Relaxed structures from a DFT study of these cases, among others:
- tricarbonyl(2,3-dimethylbutadiene)ruthenium adsorbed on a full inhibitor layer of butanal (bound by butanal → C4H7O* + ½ H2; 3.8 per nm²) on bare Ru(0001)
- the reaction Ru(dmbd)(CO)3 → Ru(dmbd)(CO)2* + CO* (Ru(dmbd)(CO)3 = tricarbonyl(2,3-dimethylbutadiene)ruthenium) at a full inhibitor layer of butanal (bound by butanal → C4H7O* + ½ H2; 3.8 per nm²) on bare Ru(0001)
- the reaction Ru(dmbd)(CO)3 → C9H9O3Ru* + H* (by C-H scission; Ru(dmbd)(CO)3 = tricarbonyl(2,3-dimethylbutadiene)ruthenium) at a full inhibitor layer of butanal (bound by butanal → C4H7O* + ½ H2; 3.8 per nm²) on bare Ru(0001)
- the reaction [C4H7O]* + Ru(dmbd)(CO)3 → [C4H7O]Ru(dmbd)(CO)2* + CO (Ru(dmbd)(CO)3 = tricarbonyl(2,3-dimethylbutadiene)ruthenium) at a full inhibitor layer of butanal (bound by butanal → C4H7O* + ½ H2; 3.8 per nm²) on bare Ru(0001)
- tricarbonyl(2,3-dimethylbutadiene)ruthenium adsorbed on a full inhibitor layer of butanal (bound by butanal → C4H7O* + ½ H2; 3.8 per nm²), less one molecule per cell, on bare Ru(0001)
- the reaction Ru(dmbd)(CO)3 → Ru(dmbd)(CO)2* + CO* (Ru(dmbd)(CO)3 = tricarbonyl(2,3-dimethylbutadiene)ruthenium) at a full inhibitor layer of butanal (bound by butanal → C4H7O* + ½ H2; 3.8 per nm²), less one molecule per cell, on bare Ru(0001)
- the reaction [C4H7O]* + Ru(dmbd)(CO)3 → [C4H7O]Ru(dmbd)(CO)2* + CO (Ru(dmbd)(CO)3 = tricarbonyl(2,3-dimethylbutadiene)ruthenium) at a full inhibitor layer of butanal (bound by butanal → C4H7O* + ½ H2; 3.8 per nm²), less one molecule per cell, on bare Ru(0001)
- the reaction Ru(dmbd)(CO)3 → C9H9O3Ru* + H* (by C-H scission; Ru(dmbd)(CO)3 = tricarbonyl(2,3-dimethylbutadiene)ruthenium) at a full inhibitor layer of butanal (bound by butanal → C4H7O* + ½ H2; 3.8 per nm²), less one molecule per cell, on bare Ru(0001)

They can include metastable forms and reference structures, such as a clean host or a free molecule. Learned potentials proposed many of the starting structures, and made any amorphous part.

A slab (C29H45O8Ru101), relaxed in r2SCAN+rVV10 with the first 50 atoms held:
183
Lattice="13.485 0 0 -6.7425 11.6784 0 0 0 27.5" pbc="T T F"
Ru 0 1.557 6
Ru 2.697 1.557 6
Ru 5.394 1.557 6
Ru 8.091 1.557 6
Ru 10.788 1.557 6
Ru -1.349 3.893 6
Ru 1.348 3.893 6
Ru 4.045 3.893 6
Ru 6.742 3.893 6
Ru 9.439 3.893 6
Ru -2.697 6.229 6
Ru 0 6.229 6
Ru 2.697 6.229 6
Ru 5.394 6.229 6
Ru 8.091 6.229 6
Ru -4.046 8.564 6
Ru -1.349 8.564 6
Ru 1.348 8.564 6
Ru 4.045 8.564 6
Ru 6.742 8.564 6
Ru -5.394 10.9 6
Ru -2.697 10.9 6
Ru 0 10.9 6
Ru 2.697 10.9 6
Ru 5.394 10.9 6
Ru 1.348 0.779 8.126
Ru 4.045 0.779 8.126
Ru 6.742 0.779 8.126
Ru 9.439 0.779 8.126
Ru 12.136 0.779 8.126
Ru 0 3.114 8.126
Ru 2.697 3.114 8.126
Ru 5.394 3.114 8.126
Ru 8.091 3.114 8.126
Ru 10.788 3.114 8.126
Ru -1.349 5.45 8.126
Ru 1.348 5.45 8.126
Ru 4.045 5.45 8.126
Ru 6.742 5.45 8.126
Ru 9.439 5.45 8.126
Ru -2.697 7.786 8.126
Ru 0 7.786 8.126
Ru 2.697 7.786 8.126
Ru 5.394 7.786 8.126
Ru 8.091 7.786 8.126
Ru -4.046 10.121 8.126
Ru -1.349 10.121 8.126
Ru 1.348 10.121 8.126
Ru 4.045 10.121 8.126
Ru 6.742 10.121 8.126
Ru 2.685 1.558 10.237
Ru 8.084 1.563 10.243
Ru 10.799 1.553 10.216
Ru 4.041 3.88 10.246
Ru 9.434 3.878 10.24
Ru 8.079 6.236 10.232
Ru 6.744 8.546 10.247
Ru -1.351 8.558 10.234
Ru 4.041 8.561 10.247
Ru -2.696 10.877 10.234
Ru -0.018 10.905 10.248
Ru 2.687 10.889 10.227
Ru 5.385 10.898 10.232
Ru 5.395 1.546 10.253
Ru -0.005 1.562 10.267
Ru -1.346 3.881 10.269
Ru 1.347 3.889 10.263
Ru 6.734 3.896 10.304
Ru -2.704 6.237 10.252
Ru 0.003 6.219 10.256
Ru 2.682 6.23 10.273
Ru 5.412 6.218 10.254
Ru -4.06 8.558 10.262
Ru 1.34 8.552 10.258
Ru -5.41 10.893 10.261
Ru 3.996 0.723 12.325
Ru 9.402 0.735 12.327
Ru 1.35 0.767 12.296
Ru 6.769 0.783 12.298
Ru 12.142 0.788 12.268
Ru 2.764 3.111 12.303
Ru 5.344 3.09 12.311
Ru 8.147 3.124 12.313
Ru 10.723 3.115 12.312
Ru -1.39 5.443 12.265
Ru 1.31 5.437 12.345
Ru 4.04 5.451 12.267
Ru 9.434 5.465 12.276
Ru 0.004 7.764 12.308
Ru 2.7 7.797 12.314
Ru 8.079 7.789 12.32
Ru -4.095 10.082 12.287
Ru -1.324 10.111 12.31
Ru 1.347 10.12 12.265
Ru 6.672 10.122 12.329
Ru 4.098 10.165 12.265
Ru -0.032 3.094 12.391
Ru 6.707 5.406 12.444
Ru -2.703 7.765 12.375
Ru 5.317 7.771 12.407
H 8.084 6.239 13.337
O 9.425 2.863 14.112
H 3.145 8.618 14.097
O 5.252 10.042 14.08
C 2.796 0.557 14.204
H 1.809 1.109 14.206
O 3.847 2.769 14.155
H -0.311 7.909 14.211
C -1.329 8.479 14.178
C 8.398 0.624 14.257
H 7.396 1.126 14.279
C 9.508 1.53 14.346
C 4.028 7.934 14.306
O -1.256 9.779 14.338
H -4.152 10.028 14.296
C 3.911 1.441 14.382
O 0.96 5.253 14.367
C 5.225 8.717 14.394
C 0.809 3.953 14.514
H 5.09 4.734 14.543
C 6.082 5.198 14.51
H -1.388 5.842 14.514
H 1.246 10.174 14.508
C -0.43 3.27 14.587
C -2.452 7.682 14.562
H -1.319 3.889 14.675
H 12.442 1.199 14.826
H 1.708 3.403 14.819
H 5.99 6.247 14.762
H 10.363 1.217 14.947
H 4.725 1.106 15.028
H -3.074 5.672 15.026
H 3.304 5.981 14.957
C -3.988 10.926 14.958
C -2.187 6.311 15.118
H -3.234 8.242 15.07
H 6.005 8.414 15.094
C 1.698 11.025 15.065
H 2.743 10.75 15.241
H 6.009 2.62 15.262
H 8.385 7.061 15.335
C -0.516 1.99 15.384
C 3.655 6.925 15.384
H -3.006 10.732 15.394
C 6.96 4.517 15.48
H -6.084 10.937 15.517
H 0.489 1.6 15.554
H 1.644 7.681 15.654
C 6.82 3.117 15.779
H 7.702 2.511 15.919
H 4.521 6.696 16.01
C -5.103 10.851 15.993
H -0.113 11.419 16.184
C 7.859 5.233 16.334
C 7.975 6.731 16.297
C 2.537 7.491 16.257
H 7.009 7.22 16.424
C 0.93 11.16 16.377
H -5.065 9.897 16.523
H 11.286 2.64 16.595
C -1.689 6.339 16.563
H -0.74 6.875 16.631
C -1.201 2.214 16.73
H 2.842 8.428 16.731
H -5 11.652 16.73
H -1.537 5.326 16.942
H 0.943 10.224 16.938
H 8.112 0.263 17.002
H 9.016 3.502 16.996
H 2.268 6.777 17.037
H 8.635 7.081 17.092
O 3.401 4.013 17.216
H -2.411 6.84 17.213
H 12.184 1.277 17.283
H -0.624 2.91 17.343
C 8.588 4.452 17.294
C 4.532 4.089 17.396
Ru 6.425 4.158 17.652
H 9.176 4.998 18.023
C 6.631 2.616 18.754
C 6.312 5.527 18.987
O 6.807 1.666 19.371
O 6.264 6.374 19.758

A slab (C29H45O8Ru101), relaxed in r2SCAN+rVV10 with the first 50 atoms held:
183
Lattice="13.485 0 0 -6.7425 11.6784 0 0 0 27.5" pbc="T T F"
Ru 0 1.557 6
Ru 2.697 1.557 6
Ru 5.394 1.557 6
Ru 8.091 1.557 6
Ru 10.788 1.557 6
Ru -1.349 3.893 6
Ru 1.348 3.893 6
Ru 4.045 3.893 6
Ru 6.742 3.893 6
Ru 9.439 3.893 6
Ru -2.697 6.229 6
Ru 0 6.229 6
Ru 2.697 6.229 6
Ru 5.394 6.229 6
Ru 8.091 6.229 6
Ru -4.046 8.564 6
Ru -1.349 8.564 6
Ru 1.348 8.564 6
Ru 4.045 8.564 6
Ru 6.742 8.564 6
Ru -5.394 10.9 6
Ru -2.697 10.9 6
Ru 0 10.9 6
Ru 2.697 10.9 6
Ru 5.394 10.9 6
Ru 1.348 0.779 8.126
Ru 4.045 0.779 8.126
Ru 6.742 0.779 8.126
Ru 9.439 0.779 8.126
Ru 12.136 0.779 8.126
Ru 0 3.114 8.126
Ru 2.697 3.114 8.126
Ru 5.394 3.114 8.126
Ru 8.091 3.114 8.126
Ru 10.788 3.114 8.126
Ru -1.349 5.45 8.126
Ru 1.348 5.45 8.126
Ru 4.045 5.45 8.126
Ru 6.742 5.45 8.126
Ru 9.439 5.45 8.126
Ru -2.697 7.786 8.126
Ru 0 7.786 8.126
Ru 2.697 7.786 8.126
Ru 5.394 7.786 8.126
Ru 8.091 7.786 8.126
Ru -4.046 10.121 8.126
Ru -1.349 10.121 8.126
Ru 1.348 10.121 8.126
Ru 4.045 10.121 8.126
Ru 6.742 10.121 8.126
Ru 10.795 1.545 10.231
Ru 2.692 1.558 10.244
Ru 8.084 1.564 10.241
Ru 9.433 3.887 10.242
Ru 0.004 6.223 10.237
Ru 5.402 6.22 10.239
Ru 8.097 6.222 10.233
Ru -1.357 8.567 10.235
Ru 6.739 8.554 10.247
Ru -5.407 10.888 10.243
Ru -2.692 10.901 10.238
Ru 2.703 10.887 10.242
Ru 5.383 1.549 10.252
Ru -0.016 1.551 10.254
Ru -1.354 3.878 10.267
Ru 1.357 3.881 10.257
Ru 4.039 3.882 10.253
Ru 6.736 3.899 10.267
Ru -2.701 6.233 10.266
Ru 2.692 6.225 10.276
Ru -4.048 8.558 10.258
Ru 1.351 8.556 10.266
Ru 4.036 8.565 10.266
Ru -0.019 10.91 10.254
Ru 5.376 10.903 10.252
Ru 1.328 0.739 12.29
Ru 12.142 0.748 12.291
Ru 6.751 0.793 12.305
Ru 2.744 3.115 12.317
Ru 5.405 3.095 12.283
Ru 8.139 3.141 12.294
Ru 10.727 3.13 12.31
Ru -1.306 5.441 12.283
Ru 1.283 5.449 12.308
Ru 4.075 5.436 12.29
Ru 9.438 5.46 12.294
Ru -0.018 7.781 12.285
Ru 2.709 7.774 12.347
Ru 5.41 7.783 12.277
Ru 8.082 7.815 12.312
Ru -4.09 10.095 12.282
Ru -1.341 10.114 12.316
Ru 1.33 10.129 12.268
Ru 4.068 10.115 12.34
Ru 6.734 10.112 12.268
Ru 9.382 0.75 12.351
Ru 3.974 0.786 12.397
Ru -0.079 3.067 12.387
Ru 6.689 5.464 12.402
Ru -2.706 7.759 12.39
H 8.08 6.246 13.34
H 1.537 0.897 14.138
O 9.244 2.91 14.138
O 0.071 5.34 14.08
C 2.623 0.499 14.166
C 8.211 0.687 14.227
H 7.216 1.237 14.186
H 4.407 5.362 14.235
C 5.47 5.769 14.201
C -1.471 8.396 14.236
H 2.058 8.464 14.161
O 3.095 2.852 14.333
H -0.507 7.789 14.292
O -1.339 9.709 14.322
H -4.204 9.989 14.313
C 9.317 1.586 14.383
C 0.233 4.036 14.409
O 4.268 9.958 14.408
C 3.48 1.595 14.496
C -0.845 3.138 14.516
H -1.842 3.591 14.52
H 5.397 6.818 14.512
C -2.664 7.705 14.606
C 2.947 7.967 14.635
H 0.984 10.272 14.567
H 5.316 3.111 14.728
H 1.192 3.783 14.863
H 12.305 1.045 14.979
H 10.134 1.27 15.033
H -1.816 5.781 15.01
H -3.436 8.377 14.97
C 3.916 8.889 15.019
C -4.052 10.896 14.955
H 2.26 5.976 15.065
C 1.394 11.144 15.111
H 4.299 1.415 15.201
C 6.258 4.984 15.175
H 9.919 5.834 15.15
H 7.044 2.96 15.316
C 6.138 3.55 15.291
C -0.71 1.938 15.42
C -2.644 6.396 15.354
H 7.955 7.443 15.424
H -3.047 10.768 15.36
H 2.401 10.877 15.43
H 0.349 1.694 15.535
C 2.612 6.858 15.603
H -6.129 10.823 15.577
H 4.443 8.707 15.97
C -5.131 10.81 16.029
H -0.522 11.656 15.983
C 7.138 5.6 16.117
H 3.53 6.556 16.122
H 0.645 7.602 16.134
H 6.35 7.624 16.12
C 7.292 7.086 16.223
C 0.487 11.397 16.312
H 8.319 3.821 16.57
C 1.562 7.275 16.631
H -5.031 9.886 16.603
H 11.119 2.511 16.712
H -5.053 11.653 16.72
C 12.171 2.223 16.795
H 7.619 0.541 16.916
C -2.501 6.629 16.86
H 0.414 10.51 16.943
C 7.863 4.714 16.983
H -1.563 7.143 17.084
O 2.675 3.944 17.157
C 3.808 4.13 17.156
H -3.317 7.244 17.248
H 7.738 7.355 17.181
H 1.922 8.105 17.244
H -0.783 3.047 17.278
Ru 5.71 4.334 17.29
H 1.305 6.444 17.291
H 12.235 1.347 17.443
H -2.505 5.68 17.4
H 8.433 5.18 17.778
C 6.005 2.759 18.317
C 5.555 5.597 18.718
O 6.227 1.823 18.939
O 5.497 6.386 19.548

A slab (C20H35O5Ru100), relaxed in r2SCAN+rVV10 with the first 50 atoms held:
160
Lattice="13.485 0 0 -6.7425 11.6784 0 0 0 25" pbc="T T F"
Ru 0 1.557 6
Ru 2.697 1.557 6
Ru 5.394 1.557 6
Ru 8.091 1.557 6
Ru 10.788 1.557 6
Ru -1.349 3.893 6
Ru 1.348 3.893 6
Ru 4.045 3.893 6
Ru 6.742 3.893 6
Ru 9.439 3.893 6
Ru -2.697 6.229 6
Ru 0 6.229 6
Ru 2.697 6.229 6
Ru 5.394 6.229 6
Ru 8.091 6.229 6
Ru -4.046 8.564 6
Ru -1.349 8.564 6
Ru 1.348 8.564 6
Ru 4.045 8.564 6
Ru 6.742 8.564 6
Ru -5.394 10.9 6
Ru -2.697 10.9 6
Ru 0 10.9 6
Ru 2.697 10.9 6
Ru 5.394 10.9 6
Ru 1.348 0.779 8.126
Ru 4.045 0.779 8.126
Ru 6.742 0.779 8.126
Ru 9.439 0.779 8.126
Ru 12.136 0.779 8.126
Ru 0 3.114 8.126
Ru 2.697 3.114 8.126
Ru 5.394 3.114 8.126
Ru 8.091 3.114 8.126
Ru 10.788 3.114 8.126
Ru -1.349 5.45 8.126
Ru 1.348 5.45 8.126
Ru 4.045 5.45 8.126
Ru 6.742 5.45 8.126
Ru 9.439 5.45 8.126
Ru -2.697 7.786 8.126
Ru 0 7.786 8.126
Ru 2.697 7.786 8.126
Ru 5.394 7.786 8.126
Ru 8.091 7.786 8.126
Ru -4.046 10.121 8.126
Ru -1.349 10.121 8.126
Ru 1.348 10.121 8.126
Ru 4.045 10.121 8.126
Ru 6.742 10.121 8.126
Ru 2.69 1.559 10.244
Ru 5.39 1.554 10.248
Ru 8.082 1.567 10.244
Ru 10.793 1.555 10.229
Ru 0.001 6.224 10.238
Ru 2.692 6.227 10.25
Ru 5.405 6.227 10.239
Ru -1.356 8.567 10.235
Ru 4.044 8.563 10.244
Ru 6.745 8.552 10.238
Ru -2.687 10.897 10.238
Ru 2.707 10.886 10.245
Ru -0.009 1.551 10.254
Ru -1.357 3.88 10.274
Ru 1.357 3.884 10.253
Ru 4.041 3.884 10.256
Ru 6.732 3.89 10.264
Ru 9.431 3.883 10.258
Ru -2.702 6.233 10.27
Ru 8.076 6.234 10.251
Ru -4.048 8.557 10.265
Ru 1.343 8.559 10.261
Ru -5.404 10.893 10.257
Ru -0.016 10.91 10.257
Ru 5.372 10.891 10.252
Ru 1.338 0.751 12.299
Ru 6.754 0.799 12.315
Ru 9.39 0.75 12.336
Ru 12.148 0.75 12.282
Ru 2.756 3.126 12.315
Ru 5.403 3.131 12.286
Ru 10.731 3.122 12.318
Ru 8.122 3.157 12.332
Ru -1.294 5.444 12.29
Ru 4.07 5.438 12.285
Ru 1.284 5.457 12.306
Ru 6.768 5.455 12.295
Ru 9.406 5.478 12.282
Ru -0.011 7.778 12.287
Ru 2.694 7.772 12.307
Ru 8.066 7.772 12.303
Ru -4.076 10.102 12.286
Ru -1.338 10.109 12.328
Ru 1.343 10.112 12.279
Ru 4.085 10.12 12.336
Ru 6.74 10.118 12.271
Ru 3.986 0.788 12.384
Ru -0.075 3.066 12.392
Ru -2.72 7.755 12.386
Ru 5.365 7.784 12.398
O 0.103 5.325 14.094
C 2.697 0.562 14.185
C 8.253 0.617 14.222
H 1.635 0.998 14.16
H 7.239 1.133 14.246
O 9.23 2.865 14.163
C 4.083 7.478 14.173
H 2.986 7.842 14.187
O 3.259 2.903 14.316
H 4.11 5.244 14.297
H -0.555 7.757 14.345
C -1.507 8.368 14.26
O -1.36 9.682 14.328
O 4.504 9.849 14.34
H -4.143 10.05 14.305
C 9.334 1.544 14.387
C 0.255 4.012 14.402
H 1.138 10.14 14.423
C 3.61 1.631 14.471
C -0.835 3.125 14.513
H -1.827 3.589 14.529
C 4.929 8.6 14.483
C -2.725 7.695 14.59
H 1.215 3.748 14.847
C 4.216 6.172 14.926
H -3.504 8.366 14.943
H 12.31 1.026 14.953
H 10.173 1.235 15.012
H -1.886 5.769 14.997
H 9.84 5.798 14.99
C -4.005 10.95 14.96
C 1.542 11.004 15.007
H 4.453 1.432 15.14
H 5.779 8.445 15.155
H 2.58 10.744 15.229
H 5.236 6.092 15.318
C -2.75 6.362 15.294
C -0.709 1.916 15.406
H -3.009 10.804 15.383
H 0.348 1.667 15.524
H -6.094 10.893 15.533
H 2.162 6.085 15.595
C 3.167 6.034 16.024
C -5.108 10.848 16.006
H -0.343 11.309 16.026
C 0.698 11.096 16.274
H 3.27 5.079 16.54
H -5.036 9.904 16.551
H 11.108 2.462 16.692
H -5.035 11.666 16.728
C 12.16 2.183 16.779
C -2.752 6.535 16.813
H 3.271 6.843 16.752
H 0.722 10.157 16.83
H 7.82 0.215 16.919
H -3.616 7.118 17.144
H -1.85 7.057 17.142
H -0.806 3.007 17.276
H -2.788 5.566 17.315
H 12.227 1.3 17.418

A slab (C29H45O8Ru101), relaxed in r2SCAN+rVV10 with the first 50 atoms held:
183
Lattice="13.485 0 0 -6.7425 11.6784 0 0 0 27.5" pbc="T T F"
Ru 0 1.557 6
Ru 2.697 1.557 6
Ru 5.394 1.557 6
Ru 8.091 1.557 6
Ru 10.788 1.557 6
Ru -1.349 3.893 6
Ru 1.348 3.893 6
Ru 4.045 3.893 6
Ru 6.742 3.893 6
Ru 9.439 3.893 6
Ru -2.697 6.229 6
Ru 0 6.229 6
Ru 2.697 6.229 6
Ru 5.394 6.229 6
Ru 8.091 6.229 6
Ru -4.046 8.564 6
Ru -1.349 8.564 6
Ru 1.348 8.564 6
Ru 4.045 8.564 6
Ru 6.742 8.564 6
Ru -5.394 10.9 6
Ru -2.697 10.9 6
Ru 0 10.9 6
Ru 2.697 10.9 6
Ru 5.394 10.9 6
Ru 1.348 0.779 8.126
Ru 4.045 0.779 8.126
Ru 6.742 0.779 8.126
Ru 9.439 0.779 8.126
Ru 12.136 0.779 8.126
Ru 0 3.114 8.126
Ru 2.697 3.114 8.126
Ru 5.394 3.114 8.126
Ru 8.091 3.114 8.126
Ru 10.788 3.114 8.126
Ru -1.349 5.45 8.126
Ru 1.348 5.45 8.126
Ru 4.045 5.45 8.126
Ru 6.742 5.45 8.126
Ru 9.439 5.45 8.126
Ru -2.697 7.786 8.126
Ru 0 7.786 8.126
Ru 2.697 7.786 8.126
Ru 5.394 7.786 8.126
Ru 8.091 7.786 8.126
Ru -4.046 10.121 8.126
Ru -1.349 10.121 8.126
Ru 1.348 10.121 8.126
Ru 4.045 10.121 8.126
Ru 6.742 10.121 8.126
Ru 5.383 1.547 10.246
Ru 8.081 1.548 10.24
Ru 2.688 1.562 10.24
Ru 10.785 1.559 10.225
Ru 9.443 3.889 10.204
Ru 0.004 6.226 10.234
Ru -1.359 8.566 10.238
Ru 4.038 8.565 10.239
Ru 6.741 8.555 10.246
Ru -2.697 10.896 10.242
Ru -0.015 10.904 10.247
Ru 5.387 10.897 10.238
Ru -0.013 1.563 10.254
Ru -1.357 3.889 10.263
Ru 1.36 3.887 10.261
Ru 4.031 3.886 10.266
Ru 6.751 3.894 10.261
Ru -2.695 6.236 10.273
Ru 2.698 6.232 10.254
Ru 5.405 6.21 10.259
Ru 8.085 6.21 10.263
Ru -4.043 8.557 10.276
Ru 1.344 8.564 10.251
Ru -5.409 10.886 10.256
Ru 2.688 10.904 10.251
Ru 1.321 0.751 12.278
Ru 6.736 0.757 12.269
Ru 12.129 0.79 12.266
Ru 2.729 3.096 12.337
Ru 5.364 3.1 12.293
Ru 8.039 3.08 12.334
Ru 10.717 3.104 12.301
Ru -1.303 5.436 12.294
Ru 4.03 5.437 12.287
Ru 1.3 5.474 12.301
Ru 0.008 7.783 12.278
Ru 2.704 7.801 12.31
Ru 8.08 7.804 12.309
Ru -4.063 10.109 12.286
Ru -1.32 10.125 12.32
Ru 1.351 10.129 12.274
Ru 4.091 10.15 12.273
Ru 6.658 10.13 12.316
Ru 3.974 0.771 12.363
Ru 9.388 0.764 12.376
Ru -0.038 3.094 12.377
Ru 6.74 5.436 12.415
Ru 9.439 5.454 12.354
Ru -2.673 7.764 12.395
Ru 5.317 7.756 12.369
C 8.219 6.152 13.876
C 6.944 3.413 14.042
C 2.641 0.411 14.141
H 1.549 0.779 14.131
O 0.143 5.49 14.083
O 5.256 9.949 14.098
C 4.097 7.796 14.249
C -1.3 8.432 14.218
H 3.163 8.436 14.166
H -4.14 9.865 14.216
O 3.04 2.759 14.346
O 10.161 2.87 14.328
H -0.313 7.85 14.252
O -1.188 9.743 14.329
C 10.084 1.511 14.377
O 5.832 3.064 14.447
O 8.119 7.29 14.4
C 5.27 8.616 14.369
C 8.893 0.753 14.529
C 3.473 1.523 14.491
C 0.508 4.255 14.453
C -0.394 3.206 14.631
H -1.441 3.485 14.645
H 3.854 5.64 14.63
C -2.469 7.721 14.622
H 11.028 1.036 14.678
H 7.988 1.322 14.738
Ru 8.474 4.318 14.724
H 1.495 10.378 14.652
H 1.527 4.161 14.827
H -1.961 5.62 14.864
C -4.015 10.778 14.874
H 6.088 8.277 15.007
H -3.236 8.385 15.006
H 4.332 1.369 15.149
H 3.18 10.645 15.109
H -0.401 1.131 15.245
C 3.89 6.608 15.172
C 2.177 11.072 15.187
H 1.738 6.806 15.326
H -3.01 10.655 15.281
H 6.145 5.428 15.437
C -2.419 6.437 15.419
H -6.097 10.671 15.46
C -0.042 2.103 15.6
H -3.457 6.142 15.622
H 1.044 2.026 15.686
H 4.745 6.535 15.845
C -5.109 10.612 15.924
C 7.038 5.211 16.018
C 2.61 6.761 15.984
H 7.456 6.183 16.322
H -5.024 9.641 16.418
H 9.221 2.44 16.495
C 8.827 3.452 16.619
H -0.633 6.828 16.586
H 2.646 7.679 16.577
C 1.72 11.131 16.642
H 2.48 5.92 16.668
H -5.036 11.398 16.68
H 0.708 11.538 16.711
C -1.691 6.613 16.752
H 11.75 2.462 16.915
C -0.646 2.396 16.974
H 9.677 4.074 16.964
H 1.714 10.135 17.091
H 9.127 0.089 17.231
C 6.733 4.39 17.227
H 4.603 4.414 17.293
H -2.119 7.435 17.332
O 5.162 10.712 17.302
H -0.275 3.348 17.362
H -1.759 5.702 17.352
C 4.881 9.623 17.366
C 7.678 3.509 17.566
H -0.392 1.612 17.69
C 5.451 4.672 17.938
H 5.354 5.739 18.169
H 7.715 1.575 18.5
C 7.711 2.633 18.777
H 5.348 4.113 18.869
H 8.629 2.806 19.349
H 6.864 2.804 19.442

A slab (C28H45O7Ru101), relaxed in r2SCAN+rVV10 with the first 50 atoms held:
181
Lattice="13.485 0 0 -6.7425 11.6784 0 0 0 27.5" pbc="T T F"
Ru 0 1.557 6
Ru 2.697 1.557 6
Ru 5.394 1.557 6
Ru 8.091 1.557 6
Ru 10.788 1.557 6
Ru -1.349 3.893 6
Ru 1.348 3.893 6
Ru 4.045 3.893 6
Ru 6.742 3.893 6
Ru 9.439 3.893 6
Ru -2.697 6.229 6
Ru 0 6.229 6
Ru 2.697 6.229 6
Ru 5.394 6.229 6
Ru 8.091 6.229 6
Ru -4.046 8.564 6
Ru -1.349 8.564 6
Ru 1.348 8.564 6
Ru 4.045 8.564 6
Ru 6.742 8.564 6
Ru -5.394 10.9 6
Ru -2.697 10.9 6
Ru 0 10.9 6
Ru 2.697 10.9 6
Ru 5.394 10.9 6
Ru 1.348 0.779 8.126
Ru 4.045 0.779 8.126
Ru 6.742 0.779 8.126
Ru 9.439 0.779 8.126
Ru 12.136 0.779 8.126
Ru 0 3.114 8.126
Ru 2.697 3.114 8.126
Ru 5.394 3.114 8.126
Ru 8.091 3.114 8.126
Ru 10.788 3.114 8.126
Ru -1.349 5.45 8.126
Ru 1.348 5.45 8.126
Ru 4.045 5.45 8.126
Ru 6.742 5.45 8.126
Ru 9.439 5.45 8.126
Ru -2.697 7.786 8.126
Ru 0 7.786 8.126
Ru 2.697 7.786 8.126
Ru 5.394 7.786 8.126
Ru 8.091 7.786 8.126
Ru -4.046 10.121 8.126
Ru -1.349 10.121 8.126
Ru 1.348 10.121 8.126
Ru 4.045 10.121 8.126
Ru 6.742 10.121 8.126
Ru 5.38 1.538 10.238
Ru 2.684 1.564 10.236
Ru 8.083 1.553 10.233
Ru 10.789 1.562 10.232
Ru 9.453 3.887 10.227
Ru 0.001 6.23 10.239
Ru 2.702 6.238 10.247
Ru -1.358 8.562 10.242
Ru 1.35 8.562 10.249
Ru 4.047 8.566 10.236
Ru -2.701 10.898 10.238
Ru -0.012 10.905 10.238
Ru 2.698 10.904 10.241
Ru 5.389 10.898 10.238
Ru -0.016 1.566 10.252
Ru -1.363 3.89 10.283
Ru 1.354 3.89 10.256
Ru 4.021 3.889 10.254
Ru 6.757 3.909 10.252
Ru -2.698 6.233 10.281
Ru 5.411 6.204 10.262
Ru 8.084 6.218 10.269
Ru 6.748 8.547 10.254
Ru -4.046 8.552 10.274
Ru -5.408 10.883 10.255
Ru 5.345 3.079 12.249
Ru 1.316 0.752 12.274
Ru 6.751 0.77 12.259
Ru 12.137 0.793 12.265
Ru 2.717 3.106 12.332
Ru 8.076 3.097 12.299
Ru 10.722 3.088 12.343
Ru 4.013 5.439 12.278
Ru -1.301 5.455 12.314
Ru 1.303 5.482 12.288
Ru 0.028 7.804 12.281
Ru 2.716 7.798 12.305
Ru 8.088 7.787 12.339
Ru -4.066 10.109 12.282
Ru 1.372 10.133 12.259
Ru 4.102 10.148 12.271
Ru 6.663 10.128 12.318
Ru -1.314 10.169 12.305
Ru 3.956 0.779 12.364
Ru 9.381 0.763 12.365
Ru -0.047 3.096 12.401
Ru 6.731 5.422 12.445
Ru 9.465 5.469 12.411
Ru 5.335 7.745 12.381
Ru -2.641 7.783 12.376
C 6.741 3.715 13.794
C 2.621 0.42 14.13
H 1.529 0.795 14.115
O 0.16 5.476 14.052
C 8.551 6.205 14.067
O 5.242 9.953 14.105
C 4.111 7.785 14.249
H 3.171 8.414 14.169
C -1.165 8.831 14.219
H -4.238 9.891 14.233
O 3.015 2.769 14.346
O 5.721 3.219 14.332
H -0.147 8.31 14.269
H 1.408 10.254 14.337
C 9.935 1.41 14.397
O 10.047 2.765 14.395
C 0.481 4.222 14.42
C 5.276 8.619 14.373
O -1.14 10.13 14.351
C 8.718 0.674 14.479
C 3.461 1.532 14.469
O 8.295 7.333 14.506
C -0.467 3.224 14.65
H 3.894 5.628 14.643
C -2.27 7.984 14.554
H 10.849 0.9 14.726
H 7.81 1.255 14.672
H -1.504 3.542 14.687
Ru 8.442 4.347 14.742
H 1.496 4.093 14.789
H -3.158 8.524 14.858
C -4.063 10.798 14.884
H 6.09 8.301 15.027
C 1.968 10.942 15.023
H 4.324 1.372 15.121
H 2.992 10.56 15.055
C 3.913 6.599 15.176
H 1.758 6.78 15.321
H -3.059 10.659 15.285
H -0.608 1.189 15.367
H -2.594 6.032 15.354
H -0.928 6.539 15.386
H 0.976 1.928 15.528
C -1.949 6.885 15.532
H -6.139 10.754 15.51
C -0.093 2.124 15.611
H 6.041 5.31 15.726
H 4.763 6.551 15.857
C 2.627 6.736 15.984
C -5.143 10.678 15.955
C 7.048 5.194 16.095
C 1.28 10.764 16.375
H 0.292 11.228 16.374
H 7.47 6.1 16.523
H -5.07 9.714 16.461
H 6.413 1.944 16.592
H 10.659 4.416 16.552
C 9.609 4.687 16.561
H 2.651 7.65 16.584
H 1.142 9.702 16.59
H 5.279 3.283 16.725
C 7.33 3.911 16.686
H 2.497 5.887 16.658
H -5.033 11.473 16.697
H 10.062 2.009 16.903
C 8.693 3.654 16.917
H 9.408 5.705 16.871
C 6.256 2.926 17.041
C -2.099 7.414 16.959
C -0.392 2.529 17.055
H -3.116 7.772 17.149
H -1.422 8.257 17.13
H -1.447 2.766 17.195
H 1.879 11.192 17.18
H 0.184 3.417 17.329
H 8.416 1.567 17.379
C 9.173 2.342 17.437
H -1.868 6.642 17.698
H -0.133 1.726 17.75
H 6.245 2.792 18.128
H 9.457 2.468 18.488
